Relaxed structures: Imma NiFe2O4(100) [spinel (110)] on Fd-3m Ge(110)

1 cell of NiFe2O4(100) on 2 of Ge(110), with [010] along [001]; the film is strained by −2.9% and −3.5% in the plane and +2.7% along its normal. The learned potential PET-MAD placed the film on the substrate, for up to three pairs of terminations. DFT then relaxed up to 6 Å on each side of the interface, with the rest of the substrate held and the rest of the film rigid, and the same atoms of each slab alone.

The interface (32 Fe, 44 Ge, 4 H, 16 Ni and 64 O atoms), relaxed in r2SCAN+rVV10:
160
Lattice="0 5.658 0 -8.0016 0 0 0 0 60.48" pbc="T T F"
H -7.991 1.942 6.895
H -3.99 1.942 6.895
H -6 5.136 6.892
H -1.999 5.136 6.892
Ge -7.998 2.852 8.137
Ge -3.997 2.852 8.137
Ge -5.997 4.229 8.137
Ge -1.997 4.229 8.137
Ge -5.998 0.001 10.109
Ge -1.997 0.001 10.109
Ge -7.998 1.418 10.108
Ge -3.997 1.418 10.108
Ge -8 2.829 12.111
Ge -3.999 2.829 12.111
Ge -5.999 4.246 12.111
Ge -1.998 4.246 12.111
Ge -6.001 0 14.112
Ge -2 0 14.112
Ge -4.001 1.415 14.112
Ge 0 1.415 14.112
Ge -4.001 2.829 16.112
Ge 0 2.829 16.112
Ge -6.001 4.244 16.112
Ge -2 4.244 16.112
Ge -6.001 0 18.112
Ge -2 0 18.112
Ge -4.001 1.415 18.112
Ge 0 1.415 18.112
Ge -4.001 2.829 20.113
Ge 0 2.829 20.113
Ge -6.001 4.244 20.113
Ge -2 4.244 20.113
Ge -6.001 0 22.113
Ge -2 0 22.113
Ge -4.001 1.415 22.113
Ge 0 1.415 22.113
Ge -4.022 2.834 24.127
Ge -6.026 4.245 24.102
Ge -1.992 4.215 24.072
Ge -7.994 2.797 24.16
Ge -1.994 0.053 25.978
Ge -4.036 1.383 26.135
Ge -6.061 5.635 26.104
Ge -0.009 1.476 26.265
Ge -1.838 4.198 27.854
Ge -5.991 4.105 28.037
Ge -3.937 2.762 28.192
Ge -0.058 2.678 28.517
O -1.7 5.48 29.223
O -5.352 5.411 29.258
Fe -3.545 0.279 29.44
Ni -1.127 1.419 30.771
Fe -4.234 2.824 30.919
O -7.338 4.164 30.93
Ni -1.279 4.234 30.882
O -3.279 4.356 30.906
O -7.206 1.442 30.956
O -3.143 1.362 30.964
Fe -6.24 5.59 30.953
O -1.21 2.803 32.246
O -1.276 0.006 32.277
Fe -7.229 2.811 32.285
O -5.282 2.816 32.432
Fe -3.215 5.607 32.443
O -5.167 5.648 32.47
O -3.235 1.315 33.9
Ni -5.244 1.401 33.896
O -7.239 1.487 33.899
Fe -2.119 2.786 33.884
O -7.243 4.136 33.891
Ni -5.236 4.218 33.885
O -3.212 4.28 33.908
Fe -0.3 5.642 33.889
O -5.307 2.825 35.332
O -5.157 5.617 35.331
Fe -7.232 2.807 35.406
Fe -3.232 5.636 35.407
O -1.156 2.788 35.479
O -1.306 5.655 35.479
O -3.232 1.33 36.911
Ni -1.232 1.393 36.912
O -7.233 1.456 36.911
Fe -4.337 2.85 36.912
O -7.199 4.099 36.911
Ni -1.231 4.222 36.911
O -3.265 4.344 36.912
Fe -6.127 5.593 36.911
O -1.156 2.788 38.343
O -1.306 5.654 38.344
Fe -7.233 2.807 38.418
Fe -3.231 5.636 38.418
O -5.307 2.826 38.491
O -5.157 5.617 38.49
Fe -0.337 0.021 39.924
O -3.199 1.27 39.923
Ni -5.232 1.393 39.923
O -7.265 1.515 39.923
Fe -2.126 2.764 39.923
O -7.233 4.159 39.923
Ni -5.233 4.222 39.923
O -3.232 4.285 39.923
Fe -7.232 2.807 41.429
O -5.307 2.825 41.356
O -5.157 5.617 41.355
Fe -3.232 5.636 41.43
O -1.156 2.788 41.502
O -1.306 5.655 41.502
O -3.232 1.33 42.935
Ni -1.232 1.393 42.935
O -7.233 1.456 42.935
Fe -4.337 2.85 42.935
O -7.199 4.099 42.935
Ni -1.231 4.222 42.935
O -3.265 4.344 42.935
Fe -6.127 5.593 42.934
Fe -7.233 2.807 44.442
O -1.156 2.788 44.367
Fe -3.231 5.636 44.441
O -1.306 5.654 44.368
O -5.307 2.826 44.514
O -5.157 5.617 44.514
Fe -0.337 0.021 45.947
O -3.199 1.27 45.947
Ni -5.232 1.393 45.947
O -7.265 1.515 45.947
Fe -2.126 2.764 45.946
O -7.233 4.159 45.947
Ni -5.233 4.222 45.947
O -3.232 4.285 45.947
O -5.307 2.825 47.379
O -5.157 5.617 47.379
Fe -7.232 2.807 47.453
O -1.156 2.788 47.526
Fe -3.232 5.636 47.454
O -1.306 5.655 47.526
Ni -1.265 1.413 48.948
O -7.211 1.457 48.942
Fe -4.307 2.81 48.949
O -7.218 4.154 48.944
Ni -1.261 4.202 48.927
O -3.271 1.284 48.951
O -3.261 4.332 48.955
Fe -6.071 5.631 48.976
O -1.331 5.631 50.302
Fe -7.201 2.805 50.385
O -1.089 2.809 50.413
O -5.323 2.807 50.502
O -5.191 5.633 50.627
Fe -3.236 5.63 50.591
Fe -0.159 5.634 51.596
O -3.197 1.333 51.914
O -7.192 1.423 51.928
O -7.193 4.189 51.937
O -3.199 4.274 51.921
Ni -5.121 1.489 52.005
Fe -2.129 2.804 52.035
Ni -5.123 4.123 52.01
Fe -7.37 2.803 53.327
O -5.588 2.801 53.453
O -1.105 2.793 53.577

The strained slab of Imma NiFe2O4(100) [spinel (110)] alone (32 Fe, 16 Ni and 64 O atoms), relaxed in r2SCAN+rVV10:
112
Lattice="0 5.658 0 -8.0016 0 0 0 0 38.4" pbc="T T F"
O -5.017 5.325 7.065
O -1.425 5.328 7.212
Fe -3.26 5.328 7.272
Fe -6.149 5.33 8.507
O -3.18 1.056 8.637
O -3.18 3.945 8.64
Ni -1.146 1.019 8.656
O -7.21 1.14 8.673
O -7.21 3.863 8.677
Ni -1.146 3.983 8.659
Fe -4.26 2.5 8.815
Fe -7.227 2.499 9.997
O -1.178 2.5 10.012
O -1.289 5.332 10.11
O -5.168 5.332 10.174
Fe -3.25 5.33 10.217
O -5.286 2.5 10.281
Fe -2.098 2.499 11.649
O -3.225 1.024 11.66
Ni -5.24 1.076 11.674
O -7.224 1.185 11.666
O -7.233 3.82 11.668
Ni -5.242 3.929 11.659
O -3.217 3.98 11.662
Fe -0.267 5.334 11.681
O -5.297 2.521 13.103
O -5.147 5.312 13.102
Fe -7.222 2.503 13.176
O -1.146 2.483 13.249
Fe -3.222 5.332 13.177
O -1.296 5.351 13.249
O -3.222 1.025 14.682
Ni -1.222 1.089 14.682
O -7.223 1.151 14.682
Fe -4.327 2.546 14.682
O -7.189 3.795 14.682
Ni -1.221 3.918 14.682
O -3.255 4.04 14.682
Fe -6.117 5.289 14.681
O -1.146 2.483 16.113
O -1.296 5.35 16.114
Fe -7.223 2.503 16.189
Fe -3.221 5.332 16.188
O -5.297 2.522 16.261
O -5.146 5.312 16.261
O -3.188 0.966 17.694
Ni -5.222 1.089 17.693
O -7.255 1.211 17.694
Fe -2.116 2.46 17.693
O -7.223 3.854 17.693
Ni -5.223 3.918 17.694
O -3.222 3.981 17.693
Fe -0.327 5.375 17.694
O -5.297 2.521 19.126
O -5.147 5.312 19.125
Fe -7.222 2.503 19.2
Fe -3.222 5.332 19.2
O -1.146 2.483 19.273
O -1.296 5.351 19.273
O -3.222 1.025 20.705
Ni -1.222 1.089 20.705
O -7.223 1.151 20.705
Fe -4.327 2.546 20.706
O -7.189 3.795 20.705
Ni -1.221 3.918 20.705
O -3.255 4.04 20.705
Fe -6.117 5.289 20.705
O -1.146 2.483 22.137
O -1.296 5.35 22.138
Fe -7.223 2.503 22.212
Fe -3.221 5.332 22.211
O -5.297 2.522 22.285
O -5.146 5.312 22.284
O -3.188 0.966 23.717
Ni -5.222 1.089 23.717
O -7.255 1.211 23.717
Fe -2.116 2.46 23.716
O -7.223 3.854 23.717
Ni -5.223 3.918 23.717
O -3.222 3.981 23.717
Fe -0.327 5.375 23.718
O -5.297 2.521 25.15
O -5.147 5.312 25.149
Fe -7.222 2.503 25.223
Fe -3.222 5.332 25.224
O -1.146 2.483 25.296
O -1.296 5.351 25.296
O -3.26 0.979 26.721
Ni -1.255 1.109 26.718
O -7.201 1.153 26.712
Fe -4.296 2.506 26.719
O -7.208 3.85 26.715
Ni -1.251 3.898 26.697
O -3.251 4.027 26.725
Fe -6.061 5.327 26.747
O -1.321 5.327 28.072
Fe -7.191 2.501 28.156
O -1.079 2.505 28.183
O -5.313 2.503 28.272
O -5.181 5.329 28.397
Fe -3.226 5.325 28.362
Fe -0.148 5.33 29.366
O -3.187 1.028 29.685
O -7.182 1.119 29.698
O -7.183 3.884 29.707
O -3.189 3.97 29.692
Ni -5.111 1.185 29.775
Fe -2.119 2.5 29.805
Ni -5.113 3.819 29.78
Fe -7.36 2.499 31.098
O -5.578 2.497 31.223
O -1.095 2.489 31.347
